Relaxed structures: P-3m1 AgScSe2(10-10) on I-42m Cu2ZnGeSe4(101)

4 cells of AgScSe2(10-10) on 3 of Cu2ZnGeSe4(101), with [0001] along [11-1]; the film is strained by +3.4% and −2.0% in the plane and −0.5% along its normal. The learned potential PET-MAD placed the film on the substrate, for up to three pairs of terminations. DFT then relaxed up to 6 Å on each side of the interface, with the rest of the substrate held and the rest of the film rigid, and the same atoms of each slab alone.

The interface (28 Ag, 30 Cu, 15 Ge, 28 Sc, 116 Se and 15 Zn atoms), relaxed in r2SCAN+rVV10:
232
Lattice="-2.7807 6.2238 0 -13.9038 -6.2238 0 0 0 61.44" pbc="T T F"
Se -12.736 -0.746 6.968
Se -7.174 -0.746 6.968
Se -4.394 5.478 6.968
Se -15.224 -3.108 7.974
Se -9.663 -3.108 7.974
Se -6.882 3.115 7.974
Ge -13.497 1.028 8.088
Ge -7.936 1.028 8.088
Ge -2.374 1.028 8.088
Cu -11.135 -1.332 8.691
Cu -5.574 -1.332 8.691
Cu -2.793 4.892 8.691
Se -12.597 -5.638 9.42
Se -9.816 0.586 9.42
Se -4.255 0.586 9.42
Zn -13.908 -3.601 9.997
Zn -8.346 -3.601 9.997
Zn -5.566 2.623 9.997
Se -12.45 -1.761 10.659
Se -6.888 -1.761 10.659
Se -4.108 4.463 10.659
Cu -13.919 0.043 11.255
Cu -8.357 0.043 11.255
Cu -2.796 0.043 11.255
Se -9.747 -4.347 11.921
Se -6.967 1.877 11.921
Se -1.405 1.877 11.921
Ge -11.123 -2.473 12.519
Ge -5.561 -2.473 12.519
Ge -2.781 3.751 12.519
Se -15.321 -0.576 13.096
Se -9.759 -0.576 13.096
Se -4.198 -0.576 13.096
Cu -13.904 -4.964 13.763
Cu -11.123 1.26 13.763
Cu -5.561 1.26 13.763
Se -12.486 -3.152 14.382
Se -9.706 3.072 14.382
Se -4.144 3.072 14.382
Zn -13.904 -1.231 15.007
Zn -8.342 -1.231 15.007
Zn -2.781 -1.231 15.007
Se -12.486 0.69 15.632
Se -6.925 0.69 15.632
Se -1.363 0.69 15.632
Cu -11.123 -3.721 16.251
Cu -8.342 2.502 16.251
Cu -2.781 2.502 16.251
Se -15.321 -1.885 16.918
Se -9.759 -1.885 16.918
Se -6.979 4.339 16.918
Ge -13.904 -6.212 17.495
Ge -11.123 0.012 17.495
Ge -5.561 0.012 17.495
Se -12.54 -4.315 18.072
Se -9.759 1.909 18.072
Se -4.198 1.909 18.072
Cu -13.904 -2.479 18.739
Cu -8.342 -2.479 18.739
Cu -5.561 3.745 18.739
Se -12.486 -0.667 19.358
Se -6.925 -0.667 19.358
Se -4.144 5.557 19.358
Zn -11.123 -4.97 19.983
Zn -8.342 1.254 19.983
Zn -2.781 1.254 19.983
Se -15.267 -3.049 20.607
Se -9.706 -3.049 20.607
Se -6.925 3.175 20.607
Cu -11.123 -1.237 21.226
Cu -5.561 -1.237 21.226
Cu -2.781 4.987 21.226
Se -15.321 0.6 21.894
Se -9.759 0.6 21.894
Se -4.198 0.6 21.894
Ge -13.904 -3.727 22.47
Ge -8.342 -3.727 22.47
Ge -5.561 2.497 22.47
Se -12.54 -1.83 23.047
Se -6.979 -1.83 23.047
Se -4.198 4.393 23.047
Cu -13.904 0.006 23.714
Cu -8.342 0.006 23.714
Cu -2.781 0.006 23.714
Se -12.486 1.818 24.333
Se -6.925 1.818 24.333
Se -1.363 1.818 24.333
Zn -11.123 -2.485 24.958
Zn -5.561 -2.485 24.958
Zn -2.781 3.739 24.958
Se -15.267 -0.564 25.583
Se -9.706 -0.564 25.583
Se -4.144 -0.564 25.583
Cu -13.921 -4.979 26.226
Cu -5.628 1.214 26.236
Cu -11.22 1.149 26.264
Se -9.838 3.035 26.846
Se -4.174 3.013 26.813
Se -12.511 -3.166 26.87
Ge -5.453 4.968 27.315
Ge -13.901 -1.287 27.4
Ge -8.379 -1.262 27.503
Se -1.438 0.646 28.043
Se -12.619 0.645 28.133
Se -6.899 0.554 28.127
Cu -8.032 2.572 28.191
Cu -3.005 2.388 28.792
Cu -11.379 -3.824 28.89
Se -15.39 -1.964 29.109
Se -6.7 4.217 29.174
Se -9.799 -2.048 29.363
Zn -16.621 0.003 29.927
Zn -5.232 -0.066 30.043
Zn -11.284 -0.168 30.071
Cu -5.109 3.021 30.427
Cu -13.674 -2.441 30.595
Se -12.611 -4.402 30.869
Cu -8.127 -2.787 30.877
Se -3.51 1.388 30.935
Se -6.984 -0.786 31.474
Se -10.033 1.382 31.668
Se -13.136 -0.451 31.761
Se -3.106 4.978 32.177
Se -6.603 3.286 32.35
Ag -2.789 -0.436 33.211
Sc -7.561 1.028 33.217
Sc -4.214 2.745 33.224
Sc -14.632 -1.984 33.344
Ag -13.285 -5.116 33.39
Ag -8.691 -3.484 33.436
Sc -11.191 -0.445 33.459
Ag -6.036 -1.973 33.617
Se -1.813 2.054 34.375
Se -12.221 -2.675 34.46
Se -8.843 -1.073 34.458
Se -5.198 0.543 34.478
Se -15.238 -0.552 35.507
Se -11.826 1.023 35.526
Se -8.33 2.473 35.524
Se -4.82 4.135 35.569
Ag -11.518 -4.318 36.629
Ag -4.533 -1.234 36.595
Ag -1.1 0.35 36.597
Sc -5.906 1.926 36.645
Sc -2.477 3.451 36.643
Ag -7.966 -2.743 36.705
Sc -12.893 -1.263 36.655
Sc -9.409 0.327 36.694
Se -13.98 -3.432 37.77
Se -10.504 -1.876 37.77
Se -7.028 -0.32 37.77
Se -3.552 1.236 37.77
Se -13.516 0.228 38.877
Se -10.04 1.784 38.877
Se -6.564 3.34 38.877
Se -3.088 4.896 38.877
Ag -13.225 -5.103 39.998
Ag -9.749 -3.547 39.998
Sc -14.616 -1.991 39.997
Ag -6.273 -1.991 39.998
Sc -11.14 -0.435 39.997
Ag -2.797 -0.435 39.998
Sc -7.664 1.121 39.997
Sc -4.188 2.677 39.997
Se -12.242 -2.654 41.118
Se -8.766 -1.098 41.118
Se -5.29 0.458 41.118
Se -1.814 2.014 41.118
Se -15.254 -0.55 42.224
Se -11.778 1.006 42.224
Se -8.302 2.562 42.224
Se -4.826 4.118 42.224
Ag -11.487 -4.325 43.345
Ag -8.011 -2.769 43.345
Sc -12.878 -1.213 43.344
Ag -4.535 -1.213 43.345
Sc -9.402 0.343 43.344
Ag -1.059 0.343 43.345
Sc -5.926 1.899 43.344
Sc -2.45 3.455 43.344
Se -13.98 -3.432 44.465
Se -10.504 -1.876 44.465
Se -7.028 -0.32 44.465
Se -3.552 1.236 44.465
Se -13.516 0.228 45.572
Se -10.04 1.784 45.572
Se -6.564 3.34 45.572
Se -3.088 4.896 45.572
Ag -13.225 -5.103 46.693
Ag -9.749 -3.547 46.693
Sc -14.616 -1.991 46.691
Ag -6.273 -1.991 46.693
Sc -11.14 -0.435 46.691
Ag -2.797 -0.435 46.693
Sc -7.664 1.121 46.691
Sc -4.188 2.677 46.691
Se -12.242 -2.654 47.812
Se -8.766 -1.098 47.812
Se -5.29 0.458 47.812
Se -1.814 2.014 47.812
Se -15.254 -0.55 48.919
Se -11.778 1.006 48.919
Se -8.302 2.562 48.919
Se -4.826 4.118 48.919
Sc -12.873 -1.214 50.034
Sc -9.398 0.342 50.034
Sc -5.922 1.898 50.034
Sc -2.446 3.454 50.034
Ag -11.429 -4.447 50.098
Ag -7.953 -2.891 50.098
Ag -4.477 -1.335 50.098
Ag -1.001 0.221 50.098
Se -13.934 -3.506 51.008
Se -10.458 -1.95 51.008
Se -6.982 -0.394 51.008
Se -3.506 1.161 51.008
Se -13.44 0.051 52.424
Se -9.964 1.607 52.424
Se -6.488 3.163 52.424
Se -3.012 4.719 52.424
Ag -13.195 -5.168 53.206
Ag -9.719 -3.612 53.206
Ag -6.243 -2.056 53.206
Ag -2.767 -0.5 53.206
Sc -14.438 -2.382 53.304
Sc -10.962 -0.826 53.304
Sc -7.486 0.73 53.304
Sc -4.01 2.286 53.304
Se -12.143 -2.847 54.481
Se -8.667 -1.291 54.481
Se -5.191 0.265 54.481
Se -1.715 1.821 54.481

The strained slab of P-3m1 AgScSe2(10-10) alone (28 Ag, 28 Sc and 56 Se atoms), relaxed in r2SCAN+rVV10:
112
Lattice="-2.7807 6.2238 0 -13.9038 -6.2238 0 0 0 35.84" pbc="T T F"
Se -13.618 0.434 6.826
Se -10.142 1.99 6.827
Se -6.668 3.545 6.826
Se -3.192 5.103 6.829
Ag -13.271 -5.005 8.031
Ag -9.795 -3.45 8.032
Ag -6.319 -1.894 8.034
Sc -14.796 -1.593 7.976
Ag -2.847 -0.34 8.032
Sc -11.32 -0.039 7.976
Sc -7.845 1.517 7.976
Sc -4.372 3.074 7.977
Se -12.318 -2.472 8.848
Se -8.841 -0.917 8.85
Se -1.891 2.199 8.846
Se -5.365 0.64 8.851
Se -15.299 -0.469 10.272
Se -11.823 1.086 10.271
Se -8.347 2.642 10.272
Se -4.871 4.199 10.272
Ag -1.133 0.497 11.049
Ag -11.558 -4.18 11.071
Ag -8.082 -2.627 11.083
Ag -4.602 -1.076 11.1
Sc -12.889 -1.196 11.259
Sc -9.412 0.36 11.257
Sc -5.936 1.915 11.256
Sc -2.461 3.473 11.259
Se -13.979 -3.426 12.348
Se -10.503 -1.871 12.348
Se -7.027 -0.315 12.348
Se -3.551 1.241 12.348
Se -13.515 0.233 13.454
Se -10.039 1.789 13.454
Se -6.563 3.345 13.454
Se -3.087 4.901 13.454
Ag -13.224 -5.098 14.575
Ag -9.748 -3.542 14.575
Sc -14.615 -1.985 14.574
Ag -6.272 -1.986 14.575
Sc -11.139 -0.429 14.574
Ag -2.796 -0.43 14.575
Sc -7.663 1.127 14.574
Sc -4.187 2.683 14.574
Se -12.241 -2.649 15.695
Se -8.765 -1.093 15.695
Se -5.289 0.463 15.695
Se -1.813 2.019 15.695
Se -15.253 -0.545 16.802
Se -11.777 1.011 16.802
Se -8.301 2.567 16.802
Se -4.825 4.123 16.802
Ag -11.486 -4.32 17.922
Ag -8.01 -2.764 17.922
Sc -12.877 -1.207 17.921
Ag -4.534 -1.208 17.922
Sc -9.401 0.349 17.921
Ag -1.058 0.348 17.922
Sc -5.925 1.905 17.921
Sc -2.449 3.46 17.921
Se -13.979 -3.426 19.042
Se -10.503 -1.871 19.042
Se -7.027 -0.315 19.042
Se -3.551 1.241 19.042
Se -13.515 0.233 20.149
Se -10.039 1.789 20.149
Se -6.563 3.345 20.149
Se -3.087 4.901 20.149
Ag -13.224 -5.098 21.27
Ag -9.748 -3.542 21.27
Sc -14.615 -1.985 21.268
Ag -6.272 -1.986 21.27
Sc -11.139 -0.429 21.268
Ag -2.796 -0.43 21.27
Sc -7.663 1.127 21.268
Sc -4.187 2.683 21.268
Se -12.241 -2.649 22.389
Se -8.765 -1.093 22.389
Se -5.289 0.463 22.389
Se -1.813 2.019 22.389
Se -15.253 -0.545 23.496
Se -11.777 1.011 23.496
Se -8.301 2.567 23.496
Se -4.825 4.123 23.496
Sc -12.872 -1.209 24.611
Sc -9.396 0.347 24.611
Sc -5.921 1.903 24.611
Sc -2.445 3.459 24.611
Ag -11.428 -4.441 24.675
Ag -7.952 -2.885 24.675
Ag -4.476 -1.329 24.675
Ag -1 0.226 24.675
Se -13.933 -3.501 25.586
Se -10.457 -1.945 25.586
Se -6.981 -0.389 25.586
Se -3.505 1.167 25.586
Se -13.439 0.056 27.001
Se -9.963 1.612 27.001
Se -6.487 3.168 27.001
Se -3.011 4.724 27.001
Ag -13.194 -5.162 27.783
Ag -9.718 -3.606 27.783
Ag -6.242 -2.05 27.783
Ag -2.766 -0.495 27.783
Sc -14.437 -2.377 27.881
Sc -10.961 -0.821 27.881
Sc -7.485 0.735 27.881
Sc -4.009 2.291 27.881
Se -12.142 -2.842 29.058
Se -8.666 -1.286 29.058
Se -5.19 0.27 29.058
Se -1.714 1.826 29.058

The interface (28 Ag, 30 Cu, 15 Ge, 28 Sc, 116 Se and 15 Zn atoms), relaxed in r2SCAN+rVV10:
232
Lattice="-2.7807 6.2238 0 -13.9038 -6.2238 0 0 0 61.44" pbc="T T F"
Se -15.08 -1.664 6.92
Se -9.519 -1.664 6.92
Se -3.957 -1.664 6.92
Cu -10.942 -3.163 7.742
Cu -8.162 3.06 7.742
Cu -2.6 3.06 7.742
Zn -16.259 -0.293 8.392
Zn -10.698 -0.293 8.392
Zn -5.136 -0.293 8.392
Se -12.615 -4.241 8.805
Se -9.834 1.983 8.805
Se -4.273 1.983 8.805
Cu -14.269 -2.331 9.069
Cu -8.708 -2.331 9.069
Cu -5.927 3.893 9.069
Se -12.641 -0.622 9.874
Se -7.079 -0.622 9.874
Se -1.518 -0.622 9.874
Ge -11.111 -4.893 10.555
Ge -8.33 1.331 10.555
Ge -2.768 1.331 10.555
Se -15.323 -3.01 11.126
Se -9.762 -3.01 11.126
Se -6.981 3.213 11.126
Cu -11.19 -1.168 11.696
Cu -5.629 -1.168 11.696
Cu -2.848 5.056 11.696
Se -15.267 0.587 12.382
Se -9.706 0.587 12.382
Se -4.144 0.587 12.382
Zn -13.904 -3.715 13.007
Zn -8.342 -3.716 13.007
Zn -5.561 2.508 13.007
Se -12.486 -1.795 13.632
Se -6.925 -1.795 13.632
Se -4.144 4.429 13.632
Cu -13.904 0.018 14.251
Cu -8.342 0.018 14.251
Cu -2.781 0.018 14.251
Se -12.54 1.854 14.918
Se -6.979 1.854 14.918
Se -1.417 1.854 14.918
Ge -11.123 -2.473 15.495
Ge -5.561 -2.473 15.495
Ge -2.781 3.751 15.495
Se -15.321 -0.576 16.071
Se -9.759 -0.576 16.071
Se -4.198 -0.576 16.071
Cu -13.904 -4.964 16.738
Cu -11.123 1.26 16.738
Cu -5.561 1.26 16.738
Se -12.486 -3.152 17.358
Se -9.706 3.072 17.358
Se -4.144 3.072 17.358
Zn -13.904 -1.231 17.982
Zn -8.342 -1.231 17.982
Zn -2.781 -1.231 17.982
Se -12.486 0.69 18.607
Se -6.925 0.69 18.607
Se -1.363 0.69 18.607
Cu -11.123 -3.721 19.226
Cu -8.342 2.502 19.226
Cu -2.781 2.502 19.226
Se -15.321 -1.885 19.893
Se -9.759 -1.885 19.893
Se -6.979 4.339 19.893
Ge -13.904 -6.212 20.47
Ge -11.123 0.012 20.47
Ge -5.561 0.012 20.47
Se -12.54 -4.315 21.047
Se -9.759 1.909 21.047
Se -4.198 1.909 21.047
Cu -13.904 -2.479 21.714
Cu -8.342 -2.479 21.714
Cu -5.561 3.745 21.714
Se -12.486 -0.667 22.333
Se -6.925 -0.667 22.333
Se -4.144 5.557 22.333
Zn -11.123 -4.97 22.958
Zn -8.342 1.254 22.958
Zn -2.781 1.254 22.958
Se -15.267 -3.049 23.583
Se -9.706 -3.049 23.583
Se -6.925 3.175 23.583
Cu -11.123 -1.237 24.202
Cu -5.561 -1.237 24.202
Cu -2.781 4.987 24.202
Se -15.321 0.6 24.869
Se -9.759 0.6 24.869
Se -4.198 0.6 24.869
Ge -13.904 -3.727 25.446
Ge -8.342 -3.727 25.446
Ge -5.561 2.497 25.446
Se -7.004 -1.825 25.998
Se -4.231 4.412 25.987
Se -12.501 -1.863 26.073
Cu -13.88 0.003 26.702
Cu -2.766 0.045 26.683
Cu -8.425 -0.057 26.771
Se -6.974 1.792 27.235
Se -12.373 1.752 27.337
Se -1.348 1.832 27.325
Zn -5.616 -2.51 27.91
Zn -2.807 3.733 27.869
Zn -11.01 -2.553 28.01
Se -15.414 -0.553 28.457
Se -4.183 -0.6 28.472
Se -9.587 -0.692 28.743
Cu -5.47 1.349 28.992
Cu -13.882 -4.862 29.238
Cu -11.046 1.138 29.366
Se -4.265 3.182 29.73
Se -12.416 -3.111 29.948
Se -9.5 2.888 29.868
Ge -13.841 -1.162 30.167
Ge -3.034 -1.279 30.541
Ge -8.205 -1.638 30.648
Se -13.103 1.057 30.585
Se -6.456 0.233 30.851
Se -1.49 0.596 30.94
Se -14.676 -1.912 32.354
Se -10.981 -0.595 32.373
Se -7.723 1.299 32.62
Se -4.196 2.677 32.604
Ag -6.884 3.939 32.633
Ag -3.244 5.27 32.871
Ag -13.481 0.491 33.302
Sc -1.812 1.869 33.315
Sc -12.206 -2.603 33.387
Sc -8.764 -1.141 33.492
Sc -5.285 0.459 33.452
Ag -10.321 1.736 33.654
Se -13.238 -4.933 34.336
Se -6.3 -1.942 34.318
Se -9.829 -3.404 34.442
Se -2.869 -0.333 34.428
Se -12.771 -1.382 35.647
Se -2.312 3.26 35.605
Se -9.266 0.159 35.743
Se -5.82 1.708 35.703
Ag -15.322 -0.478 36.507
Ag -4.777 4.2 36.516
Ag -8.261 2.678 36.609
Sc -13.862 -3.646 36.691
Sc -6.854 -0.544 36.74
Sc -3.408 1.041 36.715
Ag -11.804 1.055 36.675
Sc -10.387 -2.094 36.765
Se -11.45 -4.329 37.815
Se -7.974 -2.773 37.815
Se -4.498 -1.217 37.815
Se -1.022 0.339 37.815
Se -14.462 -2.225 38.922
Se -10.986 -0.669 38.922
Se -7.511 0.887 38.922
Se -4.035 2.443 38.922
Sc -12.086 -2.888 40.042
Sc -8.61 -1.332 40.042
Ag -13.476 0.223 40.043
Sc -5.134 0.224 40.042
Ag -10 1.779 40.043
Sc -1.659 1.78 40.042
Ag -6.524 3.335 40.043
Ag -3.048 4.891 40.043
Se -13.188 -5.107 41.162
Se -9.712 -3.551 41.162
Se -6.236 -1.995 41.162
Se -2.76 -0.439 41.162
Se -12.725 -1.447 42.269
Se -9.248 0.109 42.269
Se -5.773 1.665 42.269
Se -2.297 3.221 42.269
Sc -13.824 -3.666 43.389
Sc -10.348 -2.11 43.389
Ag -15.214 -0.555 43.39
Sc -6.872 -0.554 43.389
Ag -11.738 1.001 43.39
Sc -3.396 1.002 43.389
Ag -8.262 2.557 43.39
Ag -4.786 4.113 43.39
Se -11.45 -4.329 44.51
Se -7.974 -2.773 44.51
Se -4.498 -1.217 44.51
Se -1.022 0.339 44.51
Se -14.462 -2.225 45.616
Se -10.986 -0.669 45.616
Se -7.511 0.887 45.616
Se -4.035 2.443 45.616
Sc -12.086 -2.888 46.736
Sc -8.61 -1.332 46.736
Ag -13.476 0.223 46.737
Sc -5.134 0.224 46.736
Ag -10 1.779 46.737
Sc -1.659 1.78 46.736
Ag -6.524 3.335 46.737
Ag -3.048 4.891 46.737
Se -13.188 -5.107 47.857
Se -9.712 -3.551 47.857
Se -6.236 -1.995 47.857
Se -2.76 -0.439 47.857
Se -12.725 -1.447 48.964
Se -9.248 0.109 48.964
Se -5.773 1.665 48.964
Se -2.297 3.221 48.964
Sc -13.82 -3.667 50.079
Sc -10.344 -2.111 50.079
Ag -15.156 -0.676 50.143
Sc -6.868 -0.556 50.079
Ag -11.68 0.88 50.143
Sc -3.392 1 50.079
Ag -8.204 2.436 50.143
Ag -4.728 3.992 50.143
Se -11.405 -4.404 51.053
Se -7.929 -2.848 51.053
Se -4.453 -1.292 51.053
Se -0.977 0.264 51.053
Se -14.386 -2.402 52.468
Se -10.91 -0.846 52.468
Se -7.434 0.71 52.468
Se -3.958 2.266 52.468
Sc -11.909 -3.279 53.349
Sc -8.433 -1.723 53.349
Sc -4.957 -0.167 53.349
Ag -13.446 0.159 53.25
Sc -1.481 1.389 53.349
Ag -9.97 1.715 53.25
Ag -6.494 3.271 53.25
Ag -3.018 4.827 53.25
Se -13.089 -5.3 54.525
Se -9.613 -3.745 54.525
Se -6.137 -2.189 54.525
Se -2.661 -0.633 54.525
